Relaxed structures from a DFT study of an adlayer of atomic N on Ir(111)

They can include metastable forms and reference structures, such as a clean host or a free molecule. Learned potentials proposed many of the starting structures, and made any amorphous part.

A slab (Ir96N16), relaxed in rev-vdW-DF2 with the first 64 atoms held:
112
Lattice="10.9144 0 0 -5.4572 9.4522 0 0 0 27.5" pbc="T T F"
Ir 1.364 0.788 6
Ir 4.093 0.788 6
Ir 6.822 0.788 6
Ir 9.55 0.788 6
Ir 0 3.151 6
Ir 2.729 3.151 6
Ir 5.457 3.151 6
Ir 8.186 3.151 6
Ir -1.364 5.514 6
Ir 1.364 5.514 6
Ir 4.093 5.514 6
Ir 6.822 5.514 6
Ir -2.729 7.877 6
Ir 0 7.877 6
Ir 2.729 7.877 6
Ir 5.457 7.877 6
Ir 0 0 8.228
Ir 2.729 0 8.228
Ir 5.457 0 8.228
Ir 8.186 0 8.228
Ir -1.364 2.363 8.228
Ir 1.364 2.363 8.228
Ir 4.093 2.363 8.228
Ir 6.822 2.363 8.228
Ir -2.729 4.726 8.228
Ir 0 4.726 8.228
Ir 2.729 4.726 8.228
Ir 5.457 4.726 8.228
Ir -4.093 7.089 8.228
Ir -1.364 7.089 8.228
Ir 1.364 7.089 8.228
Ir 4.093 7.089 8.228
Ir 0 1.575 10.456
Ir 2.729 1.575 10.456
Ir 5.457 1.575 10.456
Ir 8.186 1.575 10.456
Ir -1.364 3.938 10.456
Ir 1.364 3.938 10.456
Ir 4.093 3.938 10.456
Ir 6.822 3.938 10.456
Ir -2.729 6.301 10.456
Ir 0 6.301 10.456
Ir 2.729 6.301 10.456
Ir 5.457 6.301 10.456
Ir -4.093 8.665 10.456
Ir -1.364 8.665 10.456
Ir 1.364 8.665 10.456
Ir 4.093 8.665 10.456
Ir 1.364 0.788 12.684
Ir 4.093 0.788 12.684
Ir 6.822 0.788 12.684
Ir 9.55 0.788 12.684
Ir 0 3.151 12.684
Ir 2.729 3.151 12.684
Ir 5.457 3.151 12.684
Ir 8.186 3.151 12.684
Ir -1.364 5.514 12.684
Ir 1.364 5.514 12.684
Ir 4.093 5.514 12.684
Ir 6.822 5.514 12.684
Ir -2.729 7.877 12.684
Ir 0 7.877 12.684
Ir 2.729 7.877 12.684
Ir 5.457 7.877 12.684
Ir 0.003 0 14.892
Ir 2.731 0 14.892
Ir 5.46 0 14.892
Ir 8.188 0 14.892
Ir -1.362 2.363 14.892
Ir 1.367 2.363 14.892
Ir 4.096 2.363 14.892
Ir 6.824 2.363 14.892
Ir -2.726 4.726 14.892
Ir 0.003 4.726 14.892
Ir 2.731 4.726 14.892
Ir 5.46 4.726 14.892
Ir -4.091 7.089 14.892
Ir -1.362 7.089 14.892
Ir 1.367 7.089 14.892
Ir 4.095 7.089 14.892
Ir 0.002 1.577 17.223
Ir 2.731 1.577 17.223
Ir 5.459 1.576 17.224
Ir 8.188 1.577 17.223
Ir -1.362 3.939 17.223
Ir 1.366 3.94 17.223
Ir 4.095 3.94 17.223
Ir 6.823 3.94 17.223
Ir -2.727 6.303 17.224
Ir 0 6.303 17.223
Ir 2.729 6.304 17.225
Ir 5.459 6.303 17.223
Ir -4.092 8.666 17.223
Ir -1.364 8.665 17.223
Ir 1.366 8.666 17.224
Ir 4.095 8.666 17.223
N -0.001 0.003 18.466
N 2.727 0.003 18.466
N 5.455 0.002 18.466
N 8.184 0.003 18.465
N -1.365 2.366 18.466
N 1.363 2.366 18.465
N 4.092 2.366 18.466
N 6.82 2.366 18.466
N -2.73 4.729 18.465
N -0.001 4.729 18.466
N 2.727 4.73 18.466
N 5.456 4.729 18.466
N -4.095 7.092 18.465
N -1.366 7.092 18.466
N 1.362 7.092 18.466
N 4.091 7.092 18.466
